Relaxed structures from a DFT study of the reaction MoO2Cl2* → MoOCl2* + O* on Mo(110) precovered with 10.7 H per nm²

They can include metastable forms and reference structures, such as a clean host or a free molecule. Learned potentials proposed many of the starting structures, and made any amorphous part.

A slab (H12Mo64), relaxed in rev-vdW-DF2 with the first 32 atoms held:
76
Lattice="10.9074 0 0 -3.6358 10.2836 0 0 0 22.5" pbc="T T F"
Mo 0 0 6
Mo 2.727 0 6
Mo 5.454 0 6
Mo 8.181 0 6
Mo -0.909 2.571 6
Mo 1.818 2.571 6
Mo 4.545 2.571 6
Mo 7.272 2.571 6
Mo -1.818 5.142 6
Mo 0.909 5.142 6
Mo 3.636 5.142 6
Mo 6.363 5.142 6
Mo -2.727 7.713 6
Mo 0 7.713 6
Mo 2.727 7.713 6
Mo 5.454 7.713 6
Mo 0.909 1.285 8.226
Mo 3.636 1.285 8.226
Mo 6.363 1.285 8.226
Mo 9.089 1.285 8.226
Mo 0 3.856 8.226
Mo 2.727 3.856 8.226
Mo 5.454 3.856 8.226
Mo 8.181 3.856 8.226
Mo -0.909 6.427 8.226
Mo 1.818 6.427 8.226
Mo 4.545 6.427 8.226
Mo 7.272 6.427 8.226
Mo -1.818 8.998 8.226
Mo 0.909 8.998 8.226
Mo 3.636 8.998 8.226
Mo 6.363 8.998 8.226
Mo -0.903 2.569 10.457
Mo 1.823 2.568 10.456
Mo 4.548 2.564 10.463
Mo 7.275 2.569 10.462
Mo -1.801 5.13 10.454
Mo 0.913 5.136 10.456
Mo 3.642 5.134 10.468
Mo 6.375 5.131 10.461
Mo -2.713 7.705 10.461
Mo 0.003 7.711 10.462
Mo 2.732 7.711 10.459
Mo 5.462 7.707 10.456
Mo -3.627 10.281 10.468
Mo -0.902 10.282 10.463
Mo 1.822 10.281 10.457
Mo 4.548 10.28 10.458
Mo 0.902 1.298 12.626
Mo 9.107 1.26 12.626
Mo 0.02 3.843 12.614
Mo 8.245 3.822 12.626
Mo 2.711 3.859 12.626
Mo -0.854 6.378 12.626
Mo 1.848 6.42 12.626
Mo 7.334 6.383 12.635
Mo 6.395 1.244 12.659
Mo 3.639 1.283 12.655
Mo 5.511 3.825 12.662
Mo 4.603 6.408 12.661
Mo 6.4 8.95 12.661
Mo -1.769 8.956 12.662
Mo 0.959 8.981 12.66
Mo 3.681 8.966 12.661
H 7.674 0.348 13.748
H 10.397 0.347 13.711
H 2.187 0.375 13.719
H 4.92 0.377 13.749
H 6.81 2.909 13.73
H 4.012 2.956 13.717
H 3.138 5.507 13.711
H 5.888 5.489 13.746
H -0.474 8.036 13.729
H 7.695 8.044 13.746
H 2.229 8.074 13.749
H 4.944 8.073 13.773
